Relaxed surfaces of RuRe2N (P-6m2)

Miller indices refer to the conventional cell with roughly a = 2.8 Å, c = 7.1 Å. A slab's termination, or an adsorbate's site, needn't be the most stable one. Unless it was free, the lattice is the bulk crystal's, which may come from another functional.

A (0001) slab with N beyond the crystal's formula (3 N, 4 Re and 2 Ru atoms), relaxed in r2SCAN:
9
Lattice="2.783 0 0 -1.3915 2.4101 0 0 0 28.7697" pbc="T T F"
N 1.391 0.803 7.5
Re 0 1.607 8.631
Ru 1.391 0.803 10.81
Re 0 1.607 12.955
N 1.391 0.803 14.385
Re 0 1.607 15.815
Ru 1.391 0.803 17.959
Re 0 1.607 20.138
N 1.391 0.803 21.269

A (0001) slab (4 N, 8 Re and 4 Ru atoms), relaxed in r2SCAN:
16
Lattice="2.783 0 0 0 4.8202 0 0 0 28.7697" pbc="T T F"
N 1.391 0.726 7.604
Re 0 1.632 8.651
Re 1.391 3.985 8.744
Ru 1.391 0.826 10.802
Ru 0 3.243 10.823
Re 0 1.624 12.937
Re 1.391 4.025 12.976
N 1.391 0.802 14.385
N 0 3.217 14.385
Re 0 1.624 15.832
Re 1.391 4.025 15.794
Ru 0 3.243 17.947
Ru 1.391 0.826 17.967
Re 1.391 3.985 20.025
Re 0 1.632 20.119
N 1.391 0.726 21.166
